Relaxed point defects in Ag2CdSiTeSe3 (Cm)

Each is one defect in a periodic cell, named by the atoms that it adds and removes. Nearby atoms may have rearranged, and its site needn't be the most stable one. Unless it was free, the lattice is the bulk crystal's, which may come from another functional.

Mn in place of one Si atom (Ag12Cd6MnSe18Si5Te6, charge +2, atomic moments summing to 1.5 μB), relaxed in r2SCAN+rVV10:
48
Lattice="8.3615 -4.1361 -6.0269 4.3177 -8.2721 6.0963 -4.3177 -8.2721 -6.0963" pbc="T T T"
Cd 6.134 -12.391 -9.168
Se 4.294 -8.251 -7.782
Te 3.811 -12.456 -7.615
Ag 0.045 -10.645 -6.112
Ag 4.094 -10.218 -6.066
Ag 4.169 -6.258 -6.069
Ag 4.243 -14.669 -5.997
Ag 8.364 -14.223 -5.997
Ag 8.337 -10.573 -6.009
Se -2.093 -10.562 -4.552
Se 2.073 -6.311 -4.55
Se 6.278 -5.962 -4.559
Se 2.074 -14.725 -4.49
Se 6.19 -10.549 -4.499
Se 2.041 -10.26 -4.503
Se -2.143 -5.951 -4.544
Se 6.321 -18.825 -4.45
Se 6.263 -14.232 -4.413
Mn 1.949 -8.269 -3.219
Cd 1.99 -4.071 -3.18
Si 10.416 -16.532 -3.088
Cd 1.988 -12.471 -3.08
Si 6.164 -12.363 -3.092
Si 10.425 -8.259 -3.11
Cd 6.282 -8.238 -3.106
Si 6.196 -4.158 -3.149
Cd 6.275 -16.542 -3
Se 0.073 -8.27 -1.778
Se 8.587 -8.237 -1.765
Se 4.318 -4.215 -1.818
Se 4.31 -12.331 -1.724
Te 3.901 -16.565 -1.46
Te -0.329 -12.38 -1.495
Te 8.127 -12.292 -1.51
Te 3.951 -8.227 -1.547
Te -0.289 -4.157 -1.538
Ag 0.102 -14.676 0.01
Ag 4.331 -14.254 0.012
Ag 4.309 -10.435 0.047
Ag 0.135 -1.895 0.034
Ag 8.604 -10.065 0.103
Ag 4.328 -6.006 0.067
Se 2.127 -10.574 1.543
Se 2.116 -5.946 1.518
Se 6.397 -10.056 1.562
Cd 2.075 -8.257 2.928
Si 6.275 -8.272 2.994
Se 4.403 -8.288 4.312
